Relaxed structures from a DFT study of Ti on Ga's site at the extrinsic stacking fault on (0001) in GaN (P63mc)

They can include metastable forms and reference structures, such as a clean host or a free molecule. Learned potentials proposed many of the starting structures, and made any amorphous part.

A guest at one site (Ga131N132Ti, charge +1), relaxed in r2SCAN:
264
Lattice="9.551 -5.5143 0 0 11.0286 0 0 0 28.5262" pbc="T T T"
N 4.776 -2.757 1.949
N 7.959 -2.757 1.949
N 0 0 1.949
N 3.184 0 1.949
N 6.368 0 1.949
N 1.592 2.757 1.949
N 4.776 2.757 1.949
N 7.959 2.757 1.949
N 0 5.514 1.949
N 3.184 5.514 1.949
N 6.368 5.514 1.949
N 1.592 8.271 1.949
Ga 6.368 -3.676 2.584
Ga 1.592 -0.919 2.584
Ga 4.776 -0.919 2.584
Ga 7.959 -0.919 2.584
Ga 0 1.838 2.584
Ga 3.184 1.838 2.584
Ga 6.368 1.838 2.584
Ga 1.592 4.595 2.584
Ga 4.776 4.595 2.584
Ga 7.959 4.595 2.584
Ga 0 7.352 2.584
Ga 3.184 7.352 2.584
N 6.367 -3.676 4.54
N 1.592 -0.919 4.541
N 4.776 -0.919 4.541
N 7.959 -0.919 4.54
N 0 1.838 4.541
N 3.184 1.838 4.541
N 6.368 1.838 4.54
N 1.592 4.595 4.541
N 4.776 4.595 4.54
N 7.959 4.595 4.541
N 0 7.352 4.54
N 3.184 7.352 4.54
Ga 4.776 -2.758 5.172
Ga 7.959 -2.757 5.171
Ga 0 0 5.171
Ga 3.184 0 5.171
Ga 6.368 0 5.172
Ga 1.592 2.758 5.171
Ga 4.777 2.758 5.171
Ga 7.96 2.757 5.172
Ga 0 5.514 5.172
Ga 3.184 5.514 5.172
Ga 6.368 5.514 5.172
Ga 1.592 8.27 5.171
N 4.776 -2.757 7.132
N 7.958 -2.757 7.131
N 0 0 7.133
N 3.184 0 7.133
N 6.368 0 7.132
N 1.592 2.757 7.133
N 4.777 2.758 7.131
N 7.96 2.757 7.132
N 0 5.514 7.132
N 3.184 5.514 7.132
N 6.368 5.514 7.132
N 1.592 8.27 7.131
Ga 6.367 -3.676 7.762
Ga 9.549 -3.675 7.755
Ga 4.778 -0.92 7.758
Ga 7.959 -0.919 7.762
Ga 3.186 1.839 7.755
Ga 6.368 1.838 7.762
Ga 1.592 4.597 7.758
Ga 4.776 4.596 7.762
Ga 7.958 4.594 7.758
Ga 0 7.352 7.762
Ga 3.184 7.352 7.762
Ga 1.592 10.107 7.755
N 6.367 -3.676 9.722
N 9.55 -3.675 9.721
N 4.775 -0.919 9.724
N 7.958 -0.919 9.722
N 3.186 1.839 9.721
N 6.369 1.839 9.722
N 1.592 4.595 9.724
N 4.777 4.595 9.722
N 7.96 4.595 9.724
N 0.001 7.351 9.722
N 3.184 7.351 9.722
N 1.592 10.107 9.721
Ga 3.187 -0.002 10.323
Ga 1.592 2.76 10.323
Ga 9.549 5.513 10.323
Ga 7.954 -2.754 10.351
Ga 6.369 0.002 10.352
Ga 9.549 0 10.352
Ga 4.781 2.76 10.351
Ga 7.961 2.755 10.352
Ga 3.187 5.514 10.352
Ga 6.366 5.516 10.352
Ga 1.592 8.265 10.351
Ga 4.775 8.269 10.352
N 4.774 -2.756 12.312
N 7.957 -2.756 12.312
N 0.017 0.01 12.322
N 3.167 0.01 12.322
N 6.366 0 12.312
N 1.592 2.737 12.322
N 4.778 2.758 12.312
N 7.961 2.758 12.312
N 0.001 5.512 12.312
N 3.184 5.512 12.312
N 6.37 5.515 12.312
N 1.592 8.269 12.312
Ga 6.363 -1.836 12.96
Ga 9.528 -1.823 12.966
Ti 1.592 0.919 12.956
Ga 4.801 0.932 12.966
Ga 7.96 0.919 12.959
Ga 9.55 3.648 12.966
Ga 3.208 3.691 12.966
Ga 6.372 3.679 12.96
Ga 1.592 6.428 12.96
Ga 4.776 6.433 12.959
Ga 7.934 6.446 12.966
Ga 3.185 9.162 12.966
N 3.185 -1.839 14.91
N 6.368 -1.838 14.909
N 1.592 0.919 14.887
N 4.777 0.918 14.91
N 7.96 0.919 14.908
N 0.001 3.677 14.91
N 3.184 3.677 14.91
N 6.368 3.676 14.909
N 1.592 6.433 14.909
N 4.776 6.433 14.908
N 7.959 6.432 14.91
N -0.001 9.19 14.91
Ga 6.362 -3.674 15.563
Ga 9.528 -3.663 15.571
Ga 4.78 -0.921 15.563
Ga 7.955 -0.916 15.563
Ga 6.373 1.84 15.563
Ga 3.207 1.851 15.571
Ga 1.592 4.599 15.563
Ga 4.78 4.599 15.563
Ga 7.956 4.593 15.563
Ga -0.001 7.347 15.563
Ga 3.185 7.347 15.563
Ga 1.592 10.083 15.571
N 6.368 -3.677 17.506
N 1.592 -0.917 17.504
N 4.776 -0.919 17.506
N 7.96 -0.919 17.506
N 0.002 1.837 17.504
N 3.182 1.837 17.504
N 6.367 1.838 17.506
N 1.592 4.595 17.506
N 4.775 4.595 17.506
N 7.959 4.595 17.506
N 0 7.353 17.506
N 3.184 7.353 17.506
Ga 4.776 -2.758 18.16
Ga 7.957 -2.756 18.161
Ga 3.186 -0.002 18.16
Ga 6.368 0 18.16
Ga 1.592 2.76 18.16
Ga 4.778 2.759 18.161
Ga 7.959 2.757 18.16
Ga 0 5.515 18.16
Ga 3.184 5.515 18.16
Ga 6.367 5.514 18.16
Ga 9.549 5.513 18.16
Ga 1.592 8.268 18.161
N 4.776 -2.757 20.103
N 7.96 -2.758 20.102
N 0.001 0 20.101
N 3.184 0 20.101
N 6.368 0 20.103
N 1.592 2.757 20.101
N 4.775 2.757 20.102
N 7.959 2.757 20.103
N 0 5.514 20.103
N 3.184 5.514 20.103
N 6.368 5.514 20.103
N 1.592 8.272 20.102
Ga 6.368 -3.677 20.751
Ga 1.592 -0.919 20.752
Ga 4.776 -0.919 20.751
Ga 7.96 -0.919 20.751
Ga 0 1.838 20.752
Ga 3.184 1.838 20.752
Ga 6.368 1.838 20.752
Ga 1.592 4.596 20.751
Ga 4.776 4.595 20.751
Ga 7.959 4.595 20.751
Ga 0 7.352 20.751
Ga 3.184 7.352 20.752
N 6.368 -3.676 22.696
N 1.592 -0.919 22.696
N 4.776 -0.919 22.696
N 7.959 -0.919 22.696
N 0 1.838 22.696
N 3.184 1.838 22.696
N 6.367 1.838 22.696
N 1.592 4.595 22.696
N 4.776 4.595 22.696
N 7.96 4.595 22.696
N 0 7.353 22.696
N 3.184 7.353 22.696
Ga 4.776 -2.757 23.342
Ga 7.959 -2.757 23.342
Ga 0 0 23.343
Ga 3.184 0 23.343
Ga 6.368 0 23.342
Ga 1.592 2.757 23.343
Ga 4.776 2.757 23.342
Ga 7.959 2.757 23.342
Ga 0 5.514 23.342
Ga 3.184 5.514 23.342
Ga 6.368 5.514 23.342
Ga 1.592 8.272 23.342
N 4.776 -2.757 25.29
N 7.96 -2.757 25.29
N 0 0 25.29
N 3.184 0 25.29
N 6.368 0 25.29
N 1.592 2.757 25.29
N 4.776 2.757 25.29
N 7.959 2.757 25.29
N 0 5.514 25.29
N 3.184 5.514 25.29
N 6.368 5.514 25.29
N 1.592 8.272 25.29
Ga 6.368 -3.676 25.932
Ga 1.592 -0.919 25.932
Ga 4.776 -0.919 25.932
Ga 7.959 -0.919 25.932
Ga 0 1.838 25.932
Ga 3.184 1.838 25.932
Ga 6.368 1.838 25.932
Ga 1.592 4.595 25.932
Ga 4.776 4.595 25.932
Ga 7.959 4.595 25.932
Ga 0 7.352 25.932
Ga 3.184 7.352 25.932
N 6.368 -3.676 27.883
N 1.592 -0.919 27.883
N 4.776 -0.919 27.883
N 7.959 -0.919 27.883
N 0 1.838 27.883
N 3.184 1.838 27.883
N 6.368 1.838 27.883
N 1.592 4.595 27.883
N 4.776 4.595 27.883
N 7.96 4.595 27.883
N 0 7.352 27.883
N 3.184 7.352 27.883
Ga 4.776 -2.757 28.521
Ga 7.959 -2.757 28.522
Ga 0 0 28.522
Ga 3.184 0 28.522
Ga 6.368 0 28.521
Ga 1.592 2.757 28.522
Ga 4.776 2.757 28.522
Ga 7.959 2.757 28.521
Ga 0 5.514 28.521
Ga 3.184 5.514 28.521
Ga 6.368 5.514 28.521
Ga 1.592 8.271 28.522

A guest at one site (Ga131N132Ti, charge +1), relaxed in r2SCAN:
264
Lattice="9.551 -5.5143 0 0 11.0286 0 0 0 28.5262" pbc="T T T"
Ga 4.776 -2.758 -0.002
Ga 7.96 -2.758 -0.002
Ga 0.001 -0.001 -0.001
Ga 3.184 -0.001 -0.001
Ga 6.368 -0.001 -0.001
Ga 1.592 2.756 -0.001
Ga 4.776 2.756 -0.001
Ga 7.96 2.756 -0.002
Ga 0.001 5.513 -0.002
Ga 3.184 5.513 -0.001
Ga 6.368 5.513 -0.002
Ga 1.592 8.271 -0.002
N 4.776 -2.758 1.949
N 7.96 -2.758 1.949
N 0.001 -0.001 1.949
N 3.184 -0.001 1.949
N 6.368 -0.001 1.949
N 1.593 2.757 1.949
N 4.776 2.757 1.949
N 7.96 2.757 1.949
N 0.001 5.514 1.949
N 3.184 5.514 1.949
N 6.368 5.514 1.949
N 1.593 8.271 1.949
Ga 6.368 -3.677 2.587
Ga 1.593 -0.92 2.588
Ga 4.776 -0.92 2.588
Ga 7.96 -0.92 2.587
Ga 0.001 1.838 2.588
Ga 3.184 1.838 2.588
Ga 6.368 1.838 2.588
Ga 1.593 4.595 2.588
Ga 4.776 4.595 2.588
Ga 7.96 4.595 2.587
Ga 0.001 7.352 2.587
Ga 3.184 7.352 2.587
N 6.368 -3.676 4.541
N 1.593 -0.919 4.541
N 4.776 -0.919 4.541
N 7.96 -0.919 4.541
N 0.001 1.838 4.541
N 3.185 1.838 4.541
N 6.368 1.838 4.541
N 1.593 4.595 4.541
N 4.776 4.595 4.541
N 7.96 4.595 4.541
N 0.001 7.352 4.541
N 3.185 7.352 4.541
Ga 4.776 -2.757 5.176
Ga 7.96 -2.757 5.176
Ga 0.001 0 5.176
Ga 3.185 0 5.176
Ga 6.368 0 5.176
Ga 1.593 2.757 5.176
Ga 4.777 2.757 5.176
Ga 7.96 2.757 5.176
Ga 0.001 5.514 5.176
Ga 3.185 5.514 5.176
Ga 6.368 5.514 5.176
Ga 1.593 8.271 5.176
N 4.776 -2.757 7.132
N 7.96 -2.757 7.132
N 0.001 0 7.132
N 3.185 0 7.133
N 6.369 0 7.132
N 1.593 2.757 7.133
N 4.777 2.757 7.133
N 7.96 2.757 7.132
N 0.001 5.514 7.132
N 3.185 5.515 7.132
N 6.369 5.514 7.132
N 1.593 8.271 7.132
Ga 6.368 -3.676 7.764
Ga 1.592 -0.919 7.763
Ga 4.777 -0.919 7.763
Ga 7.96 -0.919 7.764
Ga 0 1.838 7.763
Ga 3.185 1.838 7.763
Ga 6.369 1.838 7.763
Ga 1.593 4.596 7.763
Ga 4.777 4.596 7.763
Ga 7.96 4.595 7.764
Ga 0.001 7.353 7.764
Ga 3.185 7.353 7.764
N 6.368 -3.676 9.723
N 1.592 -0.919 9.723
N 4.777 -0.919 9.723
N 7.96 -0.919 9.724
N 0 1.838 9.723
N 3.185 1.838 9.724
N 6.369 1.838 9.723
N 1.593 4.596 9.723
N 4.777 4.596 9.723
N 7.96 4.596 9.724
N 0.001 7.353 9.723
N 3.185 7.353 9.724
Ga 0 0 10.348
Ga 3.185 -0.002 10.345
Ga 6.37 0 10.349
Ga 1.591 2.759 10.345
Ga 4.779 2.759 10.345
Ga 3.185 5.516 10.348
Ga 4.777 -2.758 10.352
Ga 7.959 -2.757 10.352
Ga 7.961 2.758 10.352
Ga 0 5.516 10.352
Ga 6.369 5.516 10.352
Ga 1.592 8.271 10.352
N 4.776 -2.758 12.314
N 7.959 -2.756 12.314
N 0.002 0.001 12.317
N 3.185 -0.001 12.314
N 6.368 0.001 12.317
N 1.591 2.758 12.314
N 4.778 2.758 12.314
N 7.961 2.758 12.315
N 0 5.515 12.314
N 3.185 5.514 12.317
N 6.369 5.515 12.315
N 1.593 8.271 12.314
Ga 7.959 -4.593 12.948
Ga 6.367 -1.84 12.948
Ga 9.547 -1.835 12.947
Ga 1.59 0.918 12.92
Ga 4.779 0.918 12.92
Ga 7.961 0.922 12.948
Ga 3.185 3.679 12.92
Ga 6.374 3.68 12.947
Ga 1.59 6.434 12.948
Ga 4.779 6.434 12.948
Ga 0.002 9.189 12.948
Ga 3.185 9.185 12.947
N 7.962 -4.595 14.908
N 6.366 -1.837 14.908
N 9.549 -1.837 14.908
N 1.61 0.929 14.918
N 4.759 0.929 14.918
N 7.958 0.92 14.908
N 3.184 3.656 14.918
N 6.37 3.678 14.908
N 1.593 6.431 14.908
N 4.776 6.431 14.908
N 0.002 9.192 14.908
N 3.184 9.188 14.908
Ga 6.368 -3.676 15.555
Ga 9.527 -3.663 15.561
Ga 4.778 -0.947 15.562
Ga 7.955 -0.916 15.555
Ti 3.184 1.838 15.553
Ga 6.393 1.851 15.561
Ga 1.569 4.61 15.562
Ga 4.8 4.61 15.561
Ga 7.965 4.598 15.555
Ga 3.184 7.347 15.555
Ga 0.001 7.352 15.555
Ga 1.591 10.081 15.562
N 6.368 -3.677 17.503
N 4.777 -0.92 17.505
N 7.96 -0.92 17.504
N 0 1.837 17.505
N 3.184 1.838 17.483
N 6.369 1.837 17.505
N 1.592 4.596 17.505
N 4.776 4.596 17.505
N 7.96 4.595 17.504
N 0 7.352 17.503
N 3.184 7.352 17.504
N 1.591 10.108 17.505
Ga 7.954 -2.756 18.16
Ga 3.184 -0.028 18.168
Ga 6.371 -0.003 18.16
Ga 9.547 0.003 18.16
Ga 1.569 2.77 18.168
Ga 4.799 2.77 18.168
Ga 7.965 2.759 18.16
Ga 3.184 5.518 18.16
Ga 6.372 5.517 18.16
Ga 9.548 5.512 18.16
Ga 1.591 8.265 18.16
Ga 4.777 8.265 18.16
N 4.776 -2.758 20.101
N 7.96 -2.758 20.101
N 0 -0.001 20.101
N 3.184 0.001 20.099
N 6.368 -0.001 20.101
N 1.594 2.755 20.099
N 4.774 2.755 20.099
N 7.959 2.756 20.101
N 0.001 5.513 20.101
N 3.184 5.513 20.101
N 6.367 5.513 20.101
N 1.592 8.271 20.101
Ga 6.368 -3.677 20.753
Ga 9.549 -3.679 20.753
Ga 4.779 -0.922 20.753
Ga 7.96 -0.92 20.753
Ga 3.184 1.837 20.754
Ga 6.37 1.835 20.753
Ga 1.592 4.597 20.753
Ga 4.776 4.597 20.753
Ga 7.959 4.594 20.753
Ga 0 7.351 20.753
Ga 3.184 7.352 20.753
Ga 1.589 10.107 20.753
N 6.368 -3.677 22.695
N 1.593 -0.92 22.695
N 4.775 -0.92 22.695
N 7.959 -0.92 22.695
N 0.001 1.837 22.695
N 3.184 1.837 22.694
N 6.367 1.837 22.695
N 1.592 4.593 22.695
N 4.776 4.593 22.695
N 7.96 4.594 22.695
N 0 7.351 22.696
N 3.184 7.351 22.695
Ga 7.959 -2.758 23.344
Ga 3.184 -0.001 23.345
Ga 6.368 -0.001 23.344
Ga 1.592 2.756 23.345
Ga 4.776 2.756 23.345
Ga 7.96 2.756 23.344
Ga 0 5.513 23.344
Ga 3.184 5.513 23.344
Ga 6.368 5.513 23.344
Ga 1.592 8.27 23.344
Ga 4.776 8.27 23.344
Ga 0 11.027 23.344
N 4.776 -2.758 25.289
N 7.96 -2.759 25.289
N 0 -0.001 25.289
N 3.184 -0.001 25.289
N 6.368 -0.001 25.289
N 1.592 2.756 25.289
N 4.776 2.756 25.289
N 7.959 2.756 25.289
N 0 5.513 25.289
N 3.184 5.513 25.289
N 6.368 5.513 25.289
N 1.592 8.27 25.289
Ga 6.368 -3.677 25.935
Ga 1.592 -0.92 25.935
Ga 4.776 -0.92 25.935
Ga 7.96 -0.92 25.935
Ga 0 1.837 25.935
Ga 3.184 1.837 25.935
Ga 6.368 1.837 25.935
Ga 1.592 4.594 25.935
Ga 4.776 4.594 25.935
Ga 7.96 4.594 25.935
Ga 0 7.351 25.935
Ga 3.184 7.351 25.935
N 6.368 -3.677 27.882
N 1.592 -0.92 27.883
N 4.776 -0.92 27.883
N 7.96 -0.92 27.882
N 0.001 1.837 27.883
N 3.184 1.837 27.883
N 6.368 1.837 27.883
N 1.592 4.594 27.883
N 4.776 4.594 27.883
N 7.96 4.594 27.882
N 0.001 7.351 27.882
N 3.184 7.351 27.882

A guest at one site (Ga131N132Ti, charge +1), relaxed in r2SCAN:
264
Lattice="9.551 -5.5143 0 0 11.0286 0 0 0 28.5262" pbc="T T T"
N 4.775 -2.757 1.949
N 7.959 -2.757 1.95
N 6.367 0 1.949
N 1.591 2.757 1.95
N 4.775 2.757 1.949
N 7.959 2.757 1.95
N 0 5.514 1.949
N 3.183 5.514 1.949
N 6.367 5.514 1.95
N 1.592 8.272 1.95
N 0 0 1.951
N 3.183 0 1.95
Ga 6.367 -3.676 2.581
Ga 1.592 -0.919 2.581
Ga 4.776 -0.919 2.581
Ga 7.959 -0.919 2.581
Ga 0 1.838 2.581
Ga 3.184 1.838 2.581
Ga 6.367 1.838 2.581
Ga 1.592 4.596 2.581
Ga 4.775 4.595 2.581
Ga 7.959 4.595 2.581
Ga 0 7.352 2.581
Ga 3.184 7.352 2.581
N 6.367 -3.676 4.541
N 1.592 -0.919 4.544
N 4.776 -0.919 4.54
N 7.959 -0.919 4.54
N 0 1.838 4.544
N 3.184 1.838 4.541
N 6.367 1.838 4.54
N 1.592 4.595 4.54
N 4.775 4.595 4.54
N 7.959 4.595 4.544
N 0 7.352 4.541
N 3.183 7.352 4.54
Ga 4.774 -2.757 5.17
Ga 7.957 -2.755 5.168
Ga 0 0 5.165
Ga 3.186 0.001 5.168
Ga 6.367 0 5.17
Ga 1.594 2.759 5.168
Ga 4.776 2.758 5.17
Ga 7.959 2.754 5.168
Ga 0 5.513 5.17
Ga 3.183 5.514 5.17
Ga 6.364 5.515 5.168
Ga 1.592 8.268 5.168
N 4.775 -2.757 7.13
N 7.957 -2.756 7.133
N 0 0 7.14
N 3.185 0.001 7.133
N 6.367 0 7.13
N 1.593 2.758 7.133
N 4.775 2.757 7.13
N 7.959 2.755 7.133
N 0 5.514 7.13
N 3.183 5.514 7.13
N 6.365 5.515 7.133
N 1.592 8.269 7.133
Ga 1.601 -0.925 7.735
Ga 0 1.85 7.735
Ga 7.949 4.59 7.735
Ga 6.364 -3.675 7.763
Ga 4.779 -0.921 7.762
Ga 7.959 -0.915 7.762
Ga 3.186 1.84 7.763
Ga 6.364 1.836 7.762
Ga 1.592 4.599 7.762
Ga 4.772 4.594 7.762
Ga 0 7.349 7.763
Ga 3.186 7.35 7.762
N 6.366 -3.675 9.721
N 1.583 -0.914 9.727
N 4.775 -0.92 9.72
N 7.959 -0.919 9.72
N 0 1.829 9.727
N 3.184 1.839 9.721
N 6.366 1.839 9.72
N 1.591 4.596 9.72
N 4.775 4.595 9.72
N 7.967 4.6 9.727
N 0 7.351 9.721
N 3.184 7.353 9.72
Ti 0 0 10.333
Ga 4.772 -2.755 10.366
Ga 7.935 -2.739 10.371
Ga 3.211 0.012 10.371
Ga 6.367 0 10.364
Ga 7.955 2.727 10.371
Ga 1.615 2.775 10.371
Ga 4.779 2.759 10.366
Ga 0 5.51 10.365
Ga 3.183 5.514 10.364
Ga 6.339 5.526 10.371
Ga 1.595 8.242 10.371
N 4.776 -2.757 12.314
N 7.959 -2.755 12.314
N 0 0 12.269
N 3.185 -0.001 12.314
N 6.367 0 12.313
N 1.591 2.759 12.314
N 4.774 2.757 12.314
N 7.957 2.757 12.314
N 0 5.515 12.314
N 3.183 5.514 12.313
N 6.365 5.513 12.314
N 1.593 8.271 12.314
Ga 7.938 -4.583 12.968
Ga 3.187 -1.84 12.968
Ga 6.363 -1.834 12.968
Ga 1.612 0.931 12.968
Ga 4.78 0.921 12.968
Ga 7.958 0.914 12.968
Ga 0 3.681 12.968
Ga 3.187 3.68 12.968
Ga 6.363 3.674 12.968
Ga 1.592 6.428 12.968
Ga 4.77 6.435 12.968
Ga 0 9.167 12.968
N 7.962 -4.597 14.904
N 3.184 -1.838 14.911
N 6.368 -1.838 14.911
N 1.588 0.917 14.904
N 4.774 0.918 14.911
N 7.958 0.92 14.911
N 0 3.677 14.911
N 3.182 3.676 14.911
N 6.366 3.676 14.911
N 1.592 6.434 14.911
N 4.776 6.433 14.911
N 0 9.194 14.904
Ga 6.366 -3.675 15.562
Ga 1.594 -0.92 15.561
Ga 4.776 -0.919 15.564
Ga 7.959 -0.918 15.564
Ga 0 1.841 15.561
Ga 3.184 1.839 15.562
Ga 6.366 1.838 15.564
Ga 1.591 4.596 15.564
Ga 4.774 4.595 15.564
Ga 7.957 4.594 15.561
Ga -0.001 7.351 15.562
Ga 3.184 7.352 15.564
N 6.369 -3.677 17.506
N 1.591 -0.919 17.504
N 4.775 -0.92 17.508
N 7.959 -0.919 17.508
N 0 1.837 17.504
N 3.182 1.837 17.506
N 6.366 1.838 17.508
N 1.591 4.596 17.508
N 4.775 4.595 17.508
N 7.959 4.595 17.504
N 0 7.354 17.506
N 3.184 7.352 17.508
Ga 4.776 -2.758 18.158
Ga 7.959 -2.757 18.158
Ga 0 0 18.157
Ga 3.183 -0.001 18.158
Ga 6.367 0 18.159
Ga 1.591 2.757 18.158
Ga 4.774 2.757 18.158
Ga 7.958 2.757 18.158
Ga 0 5.515 18.158
Ga 3.183 5.514 18.159
Ga 6.367 5.514 18.158
Ga 1.592 8.272 18.158
N 4.776 -2.758 20.103
N 7.959 -2.758 20.103
N 0 0 20.103
N 3.183 0 20.103
N 6.367 0 20.104
N 1.591 2.757 20.103
N 4.775 2.757 20.103
N 7.959 2.757 20.103
N 0 5.515 20.103
N 3.183 5.514 20.104
N 6.367 5.514 20.103
N 1.592 8.271 20.103
Ga 6.367 -3.677 20.749
Ga 1.591 -0.919 20.749
Ga 4.775 -0.919 20.749
Ga 7.959 -0.919 20.749
Ga 0 1.838 20.749
Ga 3.183 1.838 20.749
Ga 6.367 1.838 20.749
Ga 1.591 4.595 20.749
Ga 4.775 4.595 20.749
Ga 7.959 4.595 20.749
Ga 0 7.353 20.749
Ga 3.184 7.352 20.749
N 6.367 -3.677 22.697
N 1.592 -0.919 22.697
N 4.775 -0.919 22.697
N 7.959 -0.919 22.697
N 0 1.838 22.697
N 3.183 1.838 22.697
N 6.367 1.838 22.697
N 1.592 4.595 22.697
N 4.775 4.595 22.697
N 7.959 4.595 22.697
N 0 7.352 22.697
N 3.183 7.352 22.697
Ga 4.775 -2.758 23.34
Ga 7.959 -2.758 23.34
Ga 0 0 23.34
Ga 3.183 0 23.34
Ga 6.367 0 23.339
Ga 1.592 2.757 23.34
Ga 4.775 2.757 23.34
Ga 7.959 2.757 23.34
Ga 0 5.514 23.34
Ga 3.183 5.514 23.339
Ga 6.367 5.514 23.34
Ga 1.592 8.271 23.34
N 4.775 -2.758 25.291
N 7.959 -2.758 25.291
N 0 0 25.291
N 3.183 0 25.291
N 6.367 0 25.291
N 1.592 2.757 25.291
N 4.775 2.757 25.291
N 7.959 2.757 25.291
N 0 5.514 25.291
N 3.183 5.514 25.291
N 6.367 5.514 25.291
N 1.592 8.271 25.291
Ga 6.367 -3.677 25.929
Ga 1.592 -0.919 25.93
Ga 4.775 -0.919 25.929
Ga 7.959 -0.919 25.929
Ga 0 1.838 25.93
Ga 3.183 1.838 25.929
Ga 6.367 1.838 25.929
Ga 1.592 4.595 25.929
Ga 4.775 4.595 25.929
Ga 7.959 4.595 25.93
Ga 0 7.352 25.929
Ga 3.183 7.352 25.929
N 6.367 -3.676 27.884
N 1.592 -0.919 27.884
N 4.775 -0.919 27.883
N 7.959 -0.919 27.883
N 0 1.838 27.884
N 3.183 1.838 27.884
N 6.367 1.838 27.883
N 1.592 4.595 27.883
N 4.776 4.595 27.883
N 7.959 4.595 27.884
N 0 7.352 27.884
N 3.183 7.352 27.883
Ga 4.775 -2.757 28.518
Ga 7.959 -2.757 28.519
Ga 0 0 28.519
Ga 3.183 0 28.519
Ga 6.367 0 28.518
Ga 1.592 2.757 28.519
Ga 4.775 2.757 28.518
Ga 7.959 2.757 28.519
Ga 0 5.514 28.518
Ga 3.183 5.514 28.518
Ga 6.367 5.514 28.519
Ga 1.592 8.271 28.519
